Relaxed structures: LaSc2S4Br

In LaSc2S4Br, every Br atom was replaced by Cl or I. Each began in the structure of LaSc2S4Br, and the atoms and the lattice relaxed within its symmetry.

LaSc2S4Cl (P4/mmm), relaxed in r2SCAN (our DFT code):
{"group": "P4/mmm", "cell": {"a": 4.822, "c": 9.864}, "sites": [["Cl", "1a", 0, 0, 0], ["La", "1d", 0.5, 0.5, 0.5], ["S", "4i", 0, 0.5, 0.3212], ["Sc", "2g", 0, 0, 0.2491]]}

LaSc2S4Cl (P4/mmm), relaxed in PBE (CP2K):
{"group": "P4/mmm", "cell": {"a": 4.821, "c": 9.932}, "sites": [["Cl", "1a", 0, 0, 0], ["La", "1d", 0.5, 0.5, 0.5], ["S", "4i", 0, 0.5, 0.3219], ["Sc", "2g", 0, 0, 0.2481]]}

LaSc2S4I (P4/mmm), relaxed in PBE (CP2K):
{"group": "P4/mmm", "cell": {"a": 4.826, "c": 10.635}, "sites": [["I", "1a", 0, 0, 0], ["La", "1d", 0.5, 0.5, 0.5], ["S", "4i", 0, 0.5, 0.3338], ["Sc", "2g", 0, 0, 0.2664]]}

LaSc2S4I (P4/mmm), held on the lattice of LaSc2S4Br, relaxed in PBEsol (our DFT code):
{"group": "P4/mmm", "cell": {"a": 4.771, "c": 10.036}, "sites": [["I", "1a", 0, 0, 0], ["La", "1d", 0.5, 0.5, 0.5], ["S", "4i", 0, 0.5, 0.3313], ["Sc", "2g", 0, 0, 0.271]]}

LaSc2S4I (P4/mmm), held on the lattice of LaSc2S4Br, relaxed in r2SCAN (our DFT code):
{"group": "P4/mmm", "cell": {"a": 4.821, "c": 10.159}, "sites": [["I", "1a", 0, 0, 0], ["La", "1d", 0.5, 0.5, 0.5], ["S", "4i", 0, 0.5, 0.3303], ["Sc", "2g", 0, 0, 0.2701]]}

LaSc2S4I (P4/mmm), held on the lattice of LaSc2S4Br, relaxed in PBE (CP2K):
{"group": "P4/mmm", "cell": {"a": 4.821, "c": 10.229}, "sites": [["I", "1a", 0, 0, 0], ["La", "1d", 0.5, 0.5, 0.5], ["S", "4i", 0, 0.5, 0.3308], ["Sc", "2g", 0, 0, 0.2693]]}
